Relaxed structures: I4/mmm Mn3Ga(112) on P4/mbm Ta3B2(111)

2 cells of Mn3Ga(112) on 1 of Ta3B2(111), with [3-1-1] along [01-1]; the film is strained by +1.5% and −3.6% in the plane and +1.2% along its normal. The learned potential PET-MAD placed the film on the substrate, for up to three pairs of terminations. DFT then relaxed up to 6 Å on each side of the interface, with the rest of the substrate held and the rest of the film rigid, and the same atoms of each slab alone.

The interface (20 B, 12 Ga, 36 Mn and 30 Ta atoms), relaxed in r2SCAN+rVV10:
98
Lattice="6.987 0 0 -1.54 6.8151 0 0 0 38.4" pbc="T T F"
Ta 1.685 1.448 6.741
B -0.153 2.915 6.878
Ta 6.167 0.615 7.377
Ta 1.941 4.073 7.377
Ta 4.478 2.848 7.553
Ta -0.608 5.222 7.553
B 4.065 5.128 8.222
Ta 2.096 6.702 8.461
B 1.284 0.523 8.797
B 2.497 2.04 8.798
Ta 0.182 2.645 9.235
B 5.226 4.198 9.389
Ta 4.631 1.879 10.095
Ta 2.894 4.086 10.105
Ta 0.371 5.291 10.095
Ta 4.823 6.498 10.106
B 2.496 6.381 10.855
Ta 2.096 1.116 11.047
B -0.233 1.759 11.431
B 0.958 3.246 11.431
Ta 5.611 3.892 11.81
B 3.671 5.442 11.992
Ta 4.816 0.924 12.734
Ta 3.08 3.123 12.734
Ta 1.344 5.321 12.734
Ta -1.183 6.53 12.734
B 2.489 0.803 13.475
Ta 0.553 2.35 13.664
B 5.205 2.995 14.046
B -0.594 4.48 14.047
Ta 4.061 5.124 14.421
B 2.126 6.672 14.595
Ta 5.807 0.95 15.362
Ta 3.266 2.137 15.365
Ta 1.53 4.339 15.362
Ta -0.189 6.558 15.36
B 0.945 2.029 16.135
Ta 5.99 3.576 16.284
B 3.638 4.185 16.615
B 4.875 5.734 16.614
Ta 2.498 6.369 16.977
B 2.121 1.082 17.264
Ta -0.206 0.944 18.025
Ta 1.735 3.374 18.039
Ta -0.008 5.561 18.046
Ta 4.263 2.161 18.073
B -0.66 3.302 18.682
Ta 4.375 4.861 18.68
B 4.779 0.086 19.125
B 2.12 5.507 19.099
Mn 2.615 0.629 19.624
Ga 0.645 2.242 20.457
Mn 3.07 3.05 20.609
Mn 0.823 4.789 20.639
Mn -1.276 6.533 20.605
Mn 5.229 1.418 20.669
Mn 5.499 3.908 20.76
Ga 3.258 5.641 20.991
Mn 1.35 1.006 22.77
Ga 3.777 1.809 22.816
Mn 1.637 3.54 22.808
Mn 5.894 0.148 22.882
Mn 6.214 2.673 22.851
Ga -0.52 5.253 22.855
Mn 4.079 4.346 22.963
Mn 1.875 6.107 22.97
Ga -0.108 1.359 25.026
Mn 2.318 2.207 25.008
Mn 4.749 3.042 25.032
Mn 0.177 3.911 25.015
Mn 5.035 5.618 25.043
Mn 0.454 6.475 25.04
Mn 4.446 0.514 25.053
Ga 2.602 4.758 25.058
Mn 0.57 0.037 27.195
Ga 2.997 0.889 27.195
Mn 5.425 1.741 27.195
Mn 0.866 2.593 27.195
Mn 3.293 3.445 27.195
Ga 5.721 4.297 27.195
Mn 1.161 5.149 27.195
Mn 3.589 6 27.195
Ga 6.091 0.389 29.382
Mn 1.531 1.24 29.382
Mn 3.959 2.092 29.382
Mn -0.6 2.944 29.382
Ga 1.827 3.796 29.382
Mn 4.255 4.648 29.382
Mn -0.304 5.5 29.382
Mn 2.123 6.352 29.382
Mn 4.625 0.74 31.57
Mn 0.065 1.592 31.57
Mn 2.493 2.444 31.57
Ga 4.921 3.295 31.57
Mn 0.361 4.147 31.57
Mn 2.789 4.999 31.57
Mn 5.216 5.851 31.57
Ga 0.657 6.703 31.57

The slab of P4/mbm Ta3B2(111) alone (20 B and 30 Ta atoms), relaxed in r2SCAN+rVV10:
50
Lattice="6.987 0 0 -1.54 6.8151 0 0 0 25.6" pbc="T T F"
Ta 1.685 1.448 6.645
B -0.153 2.915 6.782
Ta 6.167 0.615 7.282
Ta 1.941 4.073 7.281
Ta 4.478 2.848 7.457
Ta -0.608 5.222 7.457
B 4.065 5.128 8.126
Ta 2.096 6.702 8.365
B 1.284 0.523 8.701
B 2.497 2.04 8.703
Ta 0.182 2.645 9.139
B 5.226 4.198 9.293
Ta 4.631 1.879 9.999
Ta 2.894 4.086 10.01
Ta 0.371 5.291 9.999
Ta 4.823 6.498 10.01
B 2.496 6.381 10.76
Ta 2.096 1.116 10.951
B -0.233 1.759 11.335
B 0.958 3.246 11.335
Ta 5.611 3.892 11.714
B 3.671 5.442 11.897
Ta 4.816 0.924 12.638
Ta 3.08 3.123 12.638
Ta 1.344 5.321 12.638
Ta -1.183 6.53 12.638
B 2.489 0.803 13.38
Ta 0.553 2.35 13.568
B 5.207 2.998 13.95
B -0.593 4.483 13.95
Ta 4.068 5.125 14.331
B 2.121 6.681 14.49
Ta 5.803 0.949 15.27
Ta 3.27 2.154 15.269
Ta 1.537 4.353 15.27
Ta -0.197 6.558 15.269
B 0.942 2.039 16.017
Ta 5.997 3.583 16.158
B 3.679 4.203 16.576
B 4.882 5.708 16.576
Ta 2.491 6.386 16.846
B 2.085 1.126 17.148
Ta 6.745 0.95 17.885
Ta 1.744 3.435 17.885
Ta 4.261 2.072 18.015
Ta 0.101 5.61 18.015
B -0.644 3.307 18.49
Ta 4.471 4.803 18.671
B 2.321 5.443 18.998
B 3.373 6.759 18.998

The strained slab of I4/mmm Mn3Ga(112) alone (12 Ga and 36 Mn atoms), relaxed in r2SCAN+rVV10:
48
Lattice="6.987 0 0 -1.54 6.8151 0 0 0 24" pbc="T T F"
Mn 5.067 1.304 6.513
Ga 0.507 2.161 6.487
Mn 2.928 3.013 6.513
Mn 0.803 4.711 6.513
Ga 3.23 5.569 6.487
Mn -1.335 6.42 6.513
Mn 2.628 0.445 6.579
Mn 5.352 3.853 6.579
Mn 1.499 3.403 8.74
Mn 4.223 6.811 8.74
Mn 1.213 0.87 8.777
Ga 3.641 1.712 8.768
Mn 6.078 2.565 8.777
Mn 3.936 4.277 8.777
Ga -0.622 5.12 8.768
Mn 1.815 5.973 8.777
Mn 4.329 0.388 10.938
Ga -0.232 1.237 10.935
Mn 2.198 2.091 10.938
Mn 4.622 2.939 10.927
Mn 0.066 3.796 10.938
Ga 2.492 4.645 10.935
Mn 4.922 5.499 10.938
Mn 0.358 6.347 10.927
Ga 2.883 0.764 13.094
Mn 5.311 1.616 13.094
Mn 0.751 2.468 13.094
Mn 3.179 3.32 13.094
Ga 5.607 4.171 13.094
Mn 1.047 5.023 13.094
Mn 3.475 5.875 13.094
Mn -1.084 6.727 13.094
Ga 5.977 0.263 15.281
Mn 1.417 1.115 15.281
Mn 3.845 1.967 15.281
Mn 6.273 2.819 15.281
Ga 1.713 3.671 15.281
Mn 4.141 4.523 15.281
Mn -0.419 5.375 15.281
Mn 2.009 6.226 15.281
Mn 4.511 0.614 17.469
Mn -0.049 1.466 17.469
Mn 2.379 2.318 17.469
Ga 4.806 3.17 17.469
Mn 0.247 4.022 17.469
Mn 2.675 4.874 17.469
Mn 5.102 5.726 17.469
Ga 0.543 6.578 17.469

The interface (20 B, 12 Ga, 36 Mn and 30 Ta atoms), relaxed in r2SCAN+rVV10:
98
Lattice="6.987 0 0 -1.54 6.8151 0 0 0 38.4" pbc="T T F"
Ta 2.043 6.745 6.588
B 1.408 0.568 6.975
B 2.482 1.911 6.974
Ta 0.262 2.588 7.285
B 5.293 4.149 7.505
Ta 4.624 1.918 8.022
Ta 2.879 4.076 8.046
Ta 0.334 5.294 8.025
Ta 4.832 6.516 8.049
B 2.492 6.385 8.827
Ta 2.127 1.092 9.149
B -0.238 1.749 9.416
B 0.967 3.254 9.416
Ta 5.627 3.878 9.83
B 3.678 5.437 9.954
Ta 4.819 0.92 10.725
Ta 3.091 3.129 10.702
Ta 1.348 5.32 10.725
Ta -1.187 6.519 10.704
B 2.496 0.796 11.495
Ta 0.558 2.346 11.66
B 5.212 2.998 12.036
B -0.592 4.478 12.036
Ta 4.067 5.126 12.417
B 2.132 6.673 12.606
Ta 5.803 0.946 13.347
Ta 3.276 2.155 13.347
Ta 1.54 4.353 13.347
Ta -0.196 6.552 13.347
B 0.95 2.033 14.088
Ta 5.993 3.586 14.268
B 3.668 4.229 14.649
B 4.852 5.71 14.65
Ta 2.528 6.355 15.041
B 2.129 1.09 15.23
Ta -0.201 0.97 15.967
Ta 4.253 2.177 15.98
Ta 1.733 3.386 15.97
Ta -0.003 5.592 15.977
B -0.588 3.26 16.703
Ta 4.451 4.815 16.867
B 4.845 0.143 17.274
B 2.11 5.459 17.275
Ta 2.504 0.791 17.666
B 0.603 2.311 17.822
Ta 5.291 2.212 18.571
Ta 0.194 4.574 18.558
Ta 5.397 6.757 18.631
Ta 2.771 3.467 18.657
B 4.928 4.44 19.171
Mn 2.732 6.197 19.285
Mn 0.961 2.006 19.969
Mn 3.397 1.786 20.825
Mn 6.076 3.537 20.917
Mn -0.034 6.381 20.877
Ga 5.873 0.845 20.98
Ga 1.637 4.298 20.98
Mn 4.187 5.056 21.026
Mn 0.312 2.421 22.836
Mn 2.876 5.949 22.917
Ga 2.373 0.764 23.077
Mn 4.832 1.646 23.14
Mn 2.699 3.332 23.109
Mn 0.474 5.01 23.138
Mn 5.393 6.677 23.13
Ga 5.09 4.15 23.196
Ga 5.505 0.337 25.279
Mn 0.954 1.181 25.252
Mn 3.384 2.038 25.28
Mn 5.846 2.883 25.288
Ga 1.259 3.73 25.27
Mn 3.67 4.626 25.29
Mn -0.884 5.438 25.298
Mn 1.536 6.295 25.267
Mn 4.077 0.72 27.44
Mn 6.504 1.571 27.44
Mn 1.945 2.423 27.44
Ga 4.373 3.275 27.44
Mn -0.187 4.127 27.44
Mn 2.241 4.979 27.44
Mn 4.668 5.831 27.44
Ga 0.109 6.683 27.44
Mn 0.183 0.219 29.628
Mn 2.611 1.071 29.628
Mn 5.038 1.923 29.628
Ga 0.479 2.775 29.628
Mn 2.907 3.627 29.628
Mn 5.334 4.479 29.628
Mn 0.775 5.33 29.628
Ga 3.203 6.182 29.628
Mn 5.704 0.57 31.815
Mn 1.145 1.422 31.815
Ga 3.572 2.274 31.815
Mn 6 3.126 31.815
Mn 1.441 3.978 31.815
Mn 3.868 4.83 31.815
Ga -0.691 5.682 31.815
Mn 1.737 6.534 31.815

The slab of P4/mbm Ta3B2(111) alone (20 B and 30 Ta atoms), relaxed in r2SCAN+rVV10:
50
Lattice="6.987 0 0 -1.54 6.8151 0 0 0 25.6" pbc="T T F"
Ta 2.043 6.745 6.533
B 1.408 0.568 6.92
B 2.482 1.911 6.919
Ta 0.262 2.588 7.23
B 5.293 4.149 7.45
Ta 4.624 1.918 7.967
Ta 2.879 4.076 7.991
Ta 0.334 5.294 7.97
Ta 4.832 6.516 7.994
B 2.492 6.385 8.772
Ta 2.127 1.092 9.094
B -0.238 1.749 9.361
B 0.967 3.254 9.361
Ta 5.627 3.878 9.775
B 3.678 5.437 9.899
Ta 3.091 3.129 10.647
Ta -1.187 6.519 10.648
Ta 4.819 0.92 10.67
Ta 1.348 5.32 10.67
B 2.496 0.796 11.44
Ta 0.558 2.346 11.605
B 5.212 2.998 11.981
B -0.592 4.478 11.981
Ta 4.067 5.126 12.362
B 2.132 6.673 12.551
Ta 5.803 0.946 13.292
Ta 3.276 2.155 13.292
Ta 1.54 4.353 13.292
Ta -0.196 6.552 13.292
B 0.947 2.035 14.032
Ta 5.995 3.585 14.21
B 3.663 4.231 14.592
B 4.851 5.718 14.592
Ta 2.54 6.347 14.977
B 2.124 1.095 15.171
Ta -0.193 0.97 15.932
Ta 4.254 2.172 15.916
Ta 1.735 3.382 15.932
Ta 0.003 5.595 15.916
B -0.59 3.264 16.623
Ta 4.455 4.816 16.806
B 4.853 0.111 17.255
B 2.145 5.465 17.255
Ta 2.52 0.778 17.535
B 0.606 2.308 17.869
Ta 5.269 2.259 18.427
Ta 0.142 4.585 18.427
Ta 2.787 3.452 18.6
Ta 5.417 6.743 18.6
B 4.943 4.426 19.104

The interface (20 B, 12 Ga, 36 Mn and 30 Ta atoms), relaxed in r2SCAN+rVV10:
98
Lattice="6.987 0 0 -1.54 6.8151 0 0 0 38.4" pbc="T T F"
B 1.285 0.688 6.684
B 2.336 2.003 6.684
Ta 0.187 2.644 6.963
B 5.305 4.142 7.181
Ta 4.549 1.834 7.595
Ta 0.401 5.384 7.593
Ta 2.898 4.025 7.736
Ta 4.882 6.507 7.739
B 2.554 6.337 8.496
Ta 2.133 1.087 8.813
B -0.258 1.759 9.059
B 0.952 3.273 9.058
Ta 5.626 3.879 9.481
B 3.688 5.428 9.622
Ta 4.821 0.919 10.363
Ta 3.09 3.121 10.355
Ta 1.349 5.317 10.362
Ta -1.18 6.52 10.356
B 2.5 0.792 11.145
Ta 0.553 2.35 11.306
B 5.212 2.998 11.685
B -0.592 4.478 11.685
Ta 4.067 5.126 12.065
B 2.132 6.673 12.254
Ta 5.803 0.946 12.995
Ta 3.276 2.155 12.995
Ta 1.54 4.353 12.995
Ta -0.196 6.552 12.995
B 0.941 2.031 13.734
Ta 5.987 3.578 13.925
B 3.661 4.221 14.305
B 4.844 5.7 14.306
Ta 2.52 6.344 14.683
B 2.122 1.077 14.868
Ta -0.203 0.962 15.618
Ta 4.242 2.161 15.629
Ta 1.712 3.357 15.621
Ta -0.017 5.572 15.623
B -0.62 3.246 16.376
Ta 4.438 4.789 16.553
B 4.852 0.143 16.884
B 2.067 5.402 16.876
Ta 2.482 0.768 17.26
B 0.567 2.3 17.518
Ta 0.154 4.557 18.244
Ta 5.251 2.177 18.26
Ta 2.701 3.343 18.319
Ta -1.523 6.787 18.267
Ta 2.889 5.991 18.918
B 4.811 4.495 19.006
Mn 0.875 1.89 19.911
Mn 2.813 0.034 20.671
Ga 5.544 0.779 20.742
Mn 3.424 2.419 20.73
Mn 5.792 3.376 20.734
Ga 1.269 4.253 20.706
Mn -0.991 5.835 20.7
Mn 3.683 4.912 20.982
Mn 6.498 1.978 22.836
Ga 1.582 0.269 22.917
Mn 4.033 1.096 22.934
Mn 1.912 2.813 22.853
Mn -0.218 4.552 22.927
Mn 2.181 5.4 22.925
Ga 4.366 3.642 22.988
Mn 4.635 6.246 22.965
Mn 0.159 0.652 25.092
Mn 2.583 1.499 25.084
Mn 5.031 2.336 25.089
Ga 0.458 3.196 25.076
Mn 2.885 4.053 25.104
Mn 5.32 4.907 25.103
Mn 0.743 5.755 25.103
Ga 3.178 6.608 25.098
Mn 3.283 0.179 27.258
Mn 5.71 1.031 27.258
Mn 1.151 1.883 27.258
Ga 3.579 2.735 27.258
Mn 6.006 3.587 27.258
Mn 1.447 4.439 27.258
Mn 3.874 5.291 27.258
Ga -0.685 6.142 27.258
Mn 1.817 0.531 29.445
Mn 4.244 1.382 29.445
Ga -0.315 2.234 29.445
Mn 2.113 3.086 29.445
Mn 4.54 3.938 29.445
Mn -0.019 4.79 29.445
Ga 2.408 5.642 29.445
Mn 4.836 6.494 29.445
Mn 4.91 0.03 31.633
Mn 0.351 0.882 31.633
Ga 2.778 1.734 31.633
Mn 5.206 2.586 31.633
Mn 0.647 3.437 31.633
Mn 3.074 4.289 31.633
Ga 5.502 5.141 31.633
Mn 0.942 5.993 31.633

The slab of P4/mbm Ta3B2(111) alone (20 B and 30 Ta atoms), relaxed in r2SCAN+rVV10:
50
Lattice="6.987 0 0 -1.54 6.8151 0 0 0 25.6" pbc="T T F"
B 1.285 0.688 6.65
B 2.336 2.003 6.65
Ta 0.187 2.644 6.929
B 5.305 4.142 7.147
Ta 4.549 1.834 7.561
Ta 0.401 5.384 7.559
Ta 2.898 4.025 7.702
Ta 4.882 6.507 7.705
B 2.554 6.337 8.462
Ta 2.133 1.087 8.779
B -0.258 1.759 9.025
B 0.952 3.273 9.025
Ta 5.626 3.879 9.447
B 3.688 5.428 9.588
Ta 4.821 0.919 10.329
Ta 3.09 3.121 10.321
Ta 1.349 5.317 10.328
Ta -1.18 6.52 10.322
B 2.5 0.792 11.111
Ta 0.553 2.35 11.272
B 5.212 2.998 11.651
B -0.592 4.478 11.651
Ta 4.067 5.126 12.031
B 2.132 6.673 12.22
Ta 5.803 0.946 12.962
Ta 3.276 2.155 12.962
Ta 1.54 4.353 12.962
Ta -0.196 6.552 12.962
B 0.944 2.038 13.698
Ta 5.992 3.587 13.882
B 3.663 4.229 14.261
B 4.853 5.718 14.261
Ta 2.528 6.356 14.657
B 2.122 1.096 14.834
Ta -0.194 0.98 15.589
Ta 4.256 2.175 15.59
Ta 1.725 3.381 15.589
Ta 0 5.592 15.59
B -0.606 3.277 16.308
Ta 4.448 4.822 16.458
B 4.881 0.134 16.907
B 2.129 5.433 16.907
Ta 2.519 0.779 17.226
B 0.568 2.338 17.479
Ta 5.245 2.248 18.133
Ta 0.147 4.611 18.133
Ta 0.015 0.025 18.275
Ta 2.702 3.388 18.275
B 4.813 4.53 18.819
Ta 3.001 5.978 18.96
